Relaxed structures: P-43m Cu3TaTe4(110) on I-42d CuGaSe2(101)

2 cells of Cu3TaTe4(110) on 3 of CuGaSe2(101), with [1-1-1] along [1-3-1]; the film is strained by +4.8% and +0.4% in the plane and −1.6% along its normal. The learned potential PET-MAD placed the film on the substrate, for up to three pairs of terminations. DFT then relaxed up to 6 Å on each side of the interface, with the rest of the substrate held and the rest of the film rigid, and the same atoms of each slab alone.

The interface (66 Cu, 30 Ga, 60 Se, 12 Ta and 48 Te atoms), relaxed in r2SCAN+rVV10:
216
Lattice="8.3915 6.1885 0 -8.3915 6.1885 0 0 0 64" pbc="T T F"
Se -6.977 5.305 7.169
Se -1.382 5.305 7.169
Se 4.212 5.305 7.169
Se 1.314 2.914 8.18
Se -1.483 9.103 8.18
Se 4.111 9.103 8.18
Ga -5.987 7.027 8.358
Ga -0.393 7.027 8.358
Ga 5.201 7.027 8.358
Ga -2.809 4.657 8.954
Ga 2.785 4.657 8.954
Ga -0.012 10.845 8.954
Se -4.11 6.612 9.733
Se 1.484 6.612 9.733
Se 7.079 6.612 9.733
Cu 0.112 2.336 10.174
Cu -2.685 8.524 10.174
Cu 2.91 8.524 10.174
Se -1.396 4.105 10.871
Se 4.198 4.105 10.871
Se 1.401 10.294 10.871
Cu -5.627 5.978 11.486
Cu -0.032 5.978 11.486
Cu 5.562 5.978 11.486
Se 1.394 1.666 12.105
Se -1.404 7.855 12.105
Se 4.191 7.855 12.105
Ga -2.797 3.527 12.746
Ga 2.797 3.527 12.746
Ga 0 9.715 12.746
Se -4.217 5.39 13.37
Se 1.377 5.39 13.37
Se 6.971 5.39 13.37
Ga 0 1.065 13.993
Ga -2.797 7.253 13.993
Ga 2.797 7.253 13.993
Se -1.399 2.938 14.636
Se -4.196 9.126 14.636
Se 1.399 9.126 14.636
Cu -5.594 4.791 15.241
Cu 0 4.791 15.241
Cu 5.594 4.791 15.241
Se -6.971 6.654 15.865
Se -1.377 6.654 15.865
Se 4.217 6.654 15.865
Cu -2.797 2.329 16.488
Cu 2.797 2.329 16.488
Cu 0 8.518 16.488
Se -4.196 4.183 17.093
Se 1.399 4.183 17.093
Se -1.399 10.371 17.093
Ga -2.797 6.055 17.736
Ga 2.797 6.055 17.736
Ga 0 12.244 17.736
Se -1.42 1.73 18.36
Se -4.217 7.919 18.36
Se 1.377 7.919 18.36
Ga 0 3.593 18.983
Ga -2.797 9.782 18.983
Ga 2.797 9.782 18.983
Se -6.993 5.466 19.627
Se -1.399 5.466 19.627
Se 4.196 5.466 19.627
Cu -5.594 7.32 20.231
Cu 0 7.32 20.231
Cu 5.594 7.32 20.231
Se 1.42 2.994 20.855
Se -1.377 9.183 20.855
Se 4.217 9.183 20.855
Cu -2.797 4.858 21.479
Cu 2.797 4.858 21.479
Cu 0 11.046 21.479
Se -4.196 6.711 22.083
Se 1.399 6.711 22.083
Se 6.993 6.711 22.083
Ga 0 2.396 22.726
Ga -2.797 8.584 22.726
Ga 2.797 8.584 22.726
Se -1.42 4.259 23.35
Se 4.174 4.259 23.35
Se 1.377 10.447 23.35
Ga -5.594 6.122 23.974
Ga 0 6.122 23.974
Ga 5.594 6.122 23.974
Se 1.399 1.806 24.617
Se -1.399 7.995 24.617
Se 4.196 7.995 24.617
Cu -2.797 3.66 25.221
Cu 2.797 3.66 25.221
Cu 0 9.848 25.221
Se -4.174 5.523 25.845
Se 1.42 5.523 25.845
Se 7.014 5.523 25.845
Cu -0.015 1.201 26.444
Cu -2.825 7.408 26.454
Cu 2.833 7.35 26.469
Se -1.357 3.091 27.017
Se 1.428 9.209 27.037
Se -4.224 9.257 27.071
Ga -5.671 4.948 27.653
Ga 5.61 4.894 27.716
Ga 0.023 4.939 27.787
Se -6.998 6.834 28.288
Se -1.393 6.842 28.292
Se 4.209 6.768 28.334
Ga -2.63 2.369 28.932
Ga 2.761 2.549 28.978
Ga 0.175 8.58 29.015
Se -4.133 4.295 29.485
Se -1.279 10.482 29.543
Se 1.33 4.355 29.789
Cu 8.056 6.43 29.772
Cu -2.931 6.357 30.023
Cu 2.746 6.289 30.163
Se -1.469 1.906 30.892
Se -4.497 7.979 30.89
Se 1.25 7.921 31.013
Cu 3.028 9.328 31.124
Cu -2.898 9.796 31.055
Cu -0.351 3.833 31.749
Cu -3.611 4.663 31.83
Te 4.633 5.846 32.176
Te -1.52 6.09 32.208
Cu 3.57 3.546 32.491
Te 3.852 9.34 33.768
Te -0.449 9.413 33.9
Ta -2.18 4.385 34.131
Cu 5.763 7.558 34.09
Te -0.227 2.594 34.172
Ta 5.591 4.374 34.187
Cu -2.194 7.551 34.344
Te -4.554 8.602 34.675
Te -6.692 5.909 36.141
Te 1.725 5.929 36.126
Cu -0.268 4.261 36.184
Cu -4.53 4.42 36.16
Cu -0.47 10.625 36.196
Cu 3.813 4.421 36.324
Te -2.337 5.842 36.336
Te 5.842 6.036 36.26
Cu 1.716 1.269 38.275
Te -0.428 2.787 38.273
Ta 1.716 4.351 38.274
Cu 1.716 7.458 38.275
Te -4.538 8.966 38.274
Te -0.428 8.976 38.273
Te 3.854 8.966 38.274
Ta 1.716 10.54 38.274
Cu -4.576 4.381 40.323
Cu -0.381 4.38 40.33
Cu 3.816 4.381 40.323
Te -2.475 5.937 40.257
Te 5.916 5.937 40.257
Cu -0.381 10.568 40.33
Te -6.67 5.934 40.401
Te 1.721 5.934 40.401
Te -0.342 2.777 42.383
Te 3.768 2.787 42.383
Ta -2.48 4.351 42.383
Cu -2.48 7.458 42.385
Cu 5.911 7.458 42.385
Te -0.342 8.966 42.383
Te 3.768 8.976 42.383
Ta -2.48 10.54 42.383
Cu -4.576 4.38 44.44
Cu -0.38 4.381 44.433
Cu 3.815 4.38 44.44
Te -6.671 5.937 44.366
Te 1.72 5.937 44.366
Cu -0.38 10.569 44.433
Te -2.475 5.934 44.511
Te 5.917 5.934 44.511
Cu 1.716 1.269 46.494
Te -0.428 2.787 46.493
Ta 1.716 4.351 46.493
Cu 1.716 7.458 46.494
Te -4.538 8.966 46.493
Te -0.428 8.976 46.493
Te 3.854 8.966 46.493
Ta 1.716 10.54 46.493
Cu -4.576 4.381 48.542
Cu -0.381 4.38 48.549
Cu 3.816 4.381 48.542
Te -2.475 5.937 48.476
Te 5.916 5.937 48.476
Cu -0.381 10.568 48.549
Te -6.67 5.934 48.62
Te 1.721 5.934 48.62
Te -0.342 2.777 50.603
Te 3.768 2.787 50.602
Ta -2.48 4.351 50.602
Cu -2.48 7.458 50.604
Cu 5.911 7.458 50.604
Te -0.342 8.966 50.603
Te 3.768 8.976 50.602
Ta -2.48 10.54 50.602
Cu -0.373 4.405 52.63
Te -6.651 5.929 52.571
Te 1.74 5.929 52.571
Cu -0.373 10.593 52.63
Cu -4.562 4.348 52.673
Cu 3.83 4.348 52.673
Te -2.481 5.929 52.734
Te 5.911 5.93 52.734
Te -0.476 2.749 54.642
Te -0.476 8.937 54.642
Cu 1.704 1.277 54.696
Ta 1.727 4.355 54.711
Cu 1.704 7.465 54.696
Ta 1.727 10.543 54.711
Te -4.565 8.986 54.763
Te 3.826 8.986 54.763
Cu -0.294 4.509 56.387
Cu -0.294 10.697 56.387
Te -6.75 5.972 56.852
Te 1.641 5.972 56.852

The strained slab of P-43m Cu3TaTe4(110) alone (36 Cu, 12 Ta and 48 Te atoms), relaxed in r2SCAN+rVV10:
96
Lattice="8.3915 6.1885 0 -8.3915 6.1885 0 0 0 38.4" pbc="T T F"
Te -2.544 5.97 6.797
Te 5.844 5.971 6.798
Cu -4.482 4.508 7.262
Cu 3.904 4.513 7.268
Te -0.385 2.799 8.862
Ta -2.484 4.354 8.932
Te -0.386 8.988 8.861
Ta -2.485 10.543 8.932
Te 3.716 2.741 8.996
Cu -2.501 7.455 8.951
Cu 5.891 7.456 8.953
Te 3.717 8.93 8.995
Te -6.686 5.921 10.904
Te 1.706 5.921 10.904
Cu -0.385 4.336 10.957
Cu -4.569 4.391 10.997
Cu 3.822 4.391 10.997
Cu -0.385 10.525 10.957
Te -2.465 5.923 11.073
Te 5.927 5.923 11.074
Cu 1.713 1.268 13.04
Te -0.43 2.786 13.038
Ta 1.713 4.35 13.038
Cu 1.713 7.456 13.04
Te -4.541 8.964 13.039
Te -0.431 8.974 13.038
Te 3.851 8.964 13.039
Ta 1.713 10.539 13.038
Te -2.478 5.935 15.021
Te 5.914 5.935 15.021
Cu -4.578 4.379 15.088
Cu -0.383 4.378 15.095
Cu 3.813 4.379 15.088
Cu -0.383 10.566 15.095
Te -6.673 5.932 15.166
Te 1.718 5.932 15.166
Te -0.345 2.776 17.148
Te 3.765 2.786 17.148
Ta -2.482 4.35 17.148
Cu -2.483 7.456 17.149
Cu 5.909 7.456 17.149
Te -0.345 8.964 17.148
Te 3.765 8.974 17.148
Ta -2.482 10.539 17.148
Te -6.674 5.935 19.131
Te 1.718 5.935 19.131
Cu -4.579 4.378 19.204
Cu -0.383 4.379 19.197
Cu 3.812 4.378 19.204
Cu -0.383 10.568 19.197
Te -2.477 5.932 19.275
Te 5.914 5.932 19.275
Cu 1.713 1.268 21.259
Te -0.43 2.786 21.257
Ta 1.713 4.35 21.258
Cu 1.713 7.456 21.259
Te -4.541 8.964 21.258
Te -0.431 8.974 21.257
Te 3.851 8.964 21.258
Ta 1.713 10.539 21.258
Te -2.478 5.935 23.241
Te 5.914 5.935 23.241
Cu -4.578 4.379 23.307
Cu -0.383 4.378 23.314
Cu 3.813 4.379 23.307
Cu -0.383 10.566 23.314
Te -6.673 5.932 23.385
Te 1.718 5.932 23.385
Te -0.345 2.776 25.367
Te 3.765 2.786 25.367
Ta -2.482 4.35 25.367
Cu -2.483 7.456 25.368
Cu 5.909 7.456 25.368
Te -0.345 8.964 25.367
Te 3.765 8.974 25.367
Ta -2.482 10.539 25.367
Te -6.654 5.928 27.335
Te 1.738 5.928 27.335
Cu -4.564 4.347 27.438
Cu 3.827 4.347 27.438
Cu -0.376 4.403 27.395
Cu -0.376 10.592 27.395
Te -2.484 5.928 27.499
Te 5.908 5.928 27.499
Te -0.478 2.747 29.407
Te -0.478 8.936 29.407
Cu 1.701 1.275 29.46
Ta 1.724 4.353 29.476
Cu 1.701 7.464 29.46
Te -4.568 8.984 29.528
Te 3.824 8.984 29.528
Ta 1.724 10.542 29.476
Cu -0.297 4.507 31.151
Cu -0.297 10.695 31.151
Te -6.753 5.97 31.617
Te 1.638 5.97 31.617

The interface (66 Cu, 30 Ga, 60 Se, 12 Ta and 48 Te atoms), relaxed in r2SCAN+rVV10:
216
Lattice="8.3915 6.1885 0 -8.3915 6.1885 0 0 0 64" pbc="T T F"
Se -1.78 1.667 6.899
Se -4.577 7.855 6.899
Se 1.018 7.855 6.899
Cu -0.081 0.382 7.589
Cu -2.878 6.571 7.589
Cu 2.717 6.571 7.589
Cu -0.322 2.949 8.184
Cu -3.119 9.137 8.184
Cu 2.475 9.137 8.184
Se -6.889 5.226 8.482
Se -1.294 5.226 8.482
Se 4.3 5.226 8.482
Ga -5.51 7.199 8.99
Ga 0.085 7.199 8.99
Ga 5.679 7.199 8.99
Se 1.42 2.841 9.735
Se -1.377 9.029 9.735
Se 4.217 9.029 9.735
Ga -2.793 4.752 10.332
Ga 2.802 4.752 10.332
Ga 0.004 10.941 10.332
Se -4.199 6.607 10.97
Se 1.395 6.607 10.97
Se 6.989 6.607 10.97
Cu -0.005 2.265 11.574
Cu -2.803 8.454 11.574
Cu 2.792 8.454 11.574
Se -1.377 4.126 12.197
Se 4.217 4.126 12.197
Se 1.42 10.314 12.197
Cu -5.594 5.989 12.821
Cu 0 5.989 12.821
Cu 5.594 5.989 12.821
Se 1.399 1.654 13.425
Se -1.399 7.842 13.425
Se 4.196 7.842 13.425
Ga -2.797 3.527 14.069
Ga 2.797 3.527 14.069
Ga 0 9.715 14.069
Se -4.217 5.39 14.692
Se 1.377 5.39 14.692
Se 6.971 5.39 14.692
Ga 0 1.065 15.316
Ga -2.797 7.253 15.316
Ga 2.797 7.253 15.316
Se -1.399 2.938 15.959
Se -4.196 9.126 15.959
Se 1.399 9.126 15.959
Cu -5.594 4.791 16.564
Cu 0 4.791 16.564
Cu 5.594 4.791 16.564
Se -6.971 6.654 17.187
Se -1.377 6.654 17.187
Se 4.217 6.654 17.187
Cu -2.797 2.329 17.811
Cu 2.797 2.329 17.811
Cu 0 8.518 17.811
Se -4.196 4.183 18.416
Se 1.399 4.183 18.416
Se -1.399 10.371 18.416
Ga -2.797 6.055 19.059
Ga 2.797 6.055 19.059
Ga 0 12.244 19.059
Se -1.42 1.73 19.683
Se -4.217 7.919 19.683
Se 1.377 7.919 19.683
Ga 0 3.593 20.306
Ga -2.797 9.782 20.306
Ga 2.797 9.782 20.306
Se -6.993 5.466 20.949
Se -1.399 5.466 20.949
Se 4.196 5.466 20.949
Cu -5.594 7.32 21.554
Cu 0 7.32 21.554
Cu 5.594 7.32 21.554
Se 1.42 2.994 22.178
Se -1.377 9.183 22.178
Se 4.217 9.183 22.178
Cu -2.797 4.858 22.801
Cu 2.797 4.858 22.801
Cu 0 11.046 22.801
Se -4.196 6.711 23.406
Se 1.399 6.711 23.406
Se 6.993 6.711 23.406
Ga 0 2.396 24.049
Ga -2.797 8.584 24.049
Ga 2.797 8.584 24.049
Se -1.42 4.259 24.673
Se 4.174 4.259 24.673
Se 1.377 10.447 24.673
Ga -5.594 6.122 25.297
Ga 0 6.122 25.297
Ga 5.594 6.122 25.297
Se 1.427 1.812 25.922
Se -1.404 7.977 25.956
Se 4.188 7.99 25.957
Cu -2.792 3.644 26.588
Cu 2.807 3.686 26.57
Cu 0.015 9.821 26.552
Se -4.168 5.548 27.136
Se 1.45 5.583 27.145
Se 6.976 5.462 27.188
Cu 0.104 1.023 27.74
Cu -2.698 7.34 27.894
Cu 2.872 7.415 27.916
Se -1.152 3.037 28.219
Se -4.191 9.162 28.384
Se 1.382 9.247 28.45
Ga -5.67 5.016 28.972
Ga 5.563 4.859 29.087
Ga 0.046 5.057 29.053
Ga -3.113 2.545 29.374
Se -7.159 6.699 29.754
Se 4.175 6.72 29.823
Se -1.422 6.792 29.851
Ga 2.556 2.488 30.105
Ga -0.087 8.712 30.333
Se -3.818 4.509 30.47
Se 1.465 4.436 30.812
Se -1.518 10.53 31.097
Cu -4.746 3.539 32.312
Te -4.753 7.854 32.448
Te 1.796 8.032 32.354
Cu -3.286 9.894 32.571
Ta 2.684 3.408 34.322
Te 0.374 4.675 34.26
Te -3.814 4.695 34.39
Te 4.585 5.271 34.483
Cu -5.778 6.395 34.509
Cu 2.233 6.442 34.476
Ta 2.251 9.57 34.513
Te 0.333 11.325 34.489
Te -1.721 1.825 36.411
Cu 4.604 3.505 36.426
Te -1.763 8.044 36.374
Cu -3.916 3.255 36.534
Cu 0.419 3.365 36.456
Te -5.823 8.077 36.499
Cu 0.286 9.623 36.495
Te 2.325 7.955 36.614
Ta -1.752 3.41 38.529
Te -3.889 4.984 38.529
Te 0.392 4.974 38.528
Te 4.502 4.984 38.529
Cu -1.751 6.492 38.53
Cu 6.64 6.492 38.53
Ta -1.752 9.598 38.529
Te 0.392 11.162 38.528
Te 2.439 1.825 40.512
Te 2.439 8.013 40.512
Cu -3.851 3.38 40.578
Cu 0.345 3.382 40.585
Cu 4.54 3.381 40.578
Cu 0.345 9.57 40.585
Te -1.757 1.827 40.656
Te -1.757 8.016 40.656
Ta 2.444 3.41 42.638
Te -3.804 4.974 42.638
Te 0.306 4.984 42.638
Te 4.588 4.974 42.638
Cu -5.947 6.492 42.639
Cu 2.444 6.492 42.639
Ta 2.444 9.598 42.638
Te 0.306 11.173 42.638
Te -1.756 1.825 44.621
Te -1.756 8.013 44.621
Cu -3.851 3.382 44.695
Cu 0.344 3.38 44.688
Cu 4.541 3.382 44.695
Cu 0.344 9.569 44.688
Te 2.439 1.827 44.766
Te 2.439 8.016 44.766
Ta -1.752 3.41 46.748
Te -3.889 4.984 46.748
Te 0.392 4.974 46.748
Te 4.502 4.984 46.748
Cu -1.751 6.492 46.749
Cu 6.64 6.492 46.749
Ta -1.752 9.598 46.748
Te 0.392 11.162 46.748
Te 2.439 1.825 48.731
Te 2.439 8.013 48.731
Cu -3.851 3.38 48.797
Cu 0.345 3.382 48.804
Cu 4.54 3.381 48.797
Cu 0.345 9.57 48.804
Te -1.757 1.827 48.875
Te -1.757 8.016 48.875
Ta 2.444 3.41 50.857
Te -3.804 4.974 50.857
Te 0.306 4.984 50.858
Te 4.588 4.974 50.857
Cu -5.947 6.492 50.859
Cu 2.444 6.492 50.859
Ta 2.444 9.598 50.857
Te 0.306 11.173 50.858
Te -1.776 1.832 52.826
Te -1.776 8.021 52.826
Cu -3.865 3.413 52.928
Cu 0.338 3.357 52.885
Cu 4.526 3.413 52.928
Cu 0.338 9.545 52.885
Te 2.445 1.832 52.989
Te 2.445 8.02 52.989
Te 0.44 5.013 54.897
Te 0.44 11.201 54.897
Ta -1.762 3.406 54.966
Te -3.862 4.964 55.018
Te 4.529 4.964 55.018
Cu -1.74 6.484 54.951
Cu 6.652 6.484 54.951
Ta -1.762 9.595 54.966
Cu 0.259 3.253 56.642
Cu 0.259 9.441 56.642
Te -1.677 1.79 57.107
Te -1.677 7.978 57.107
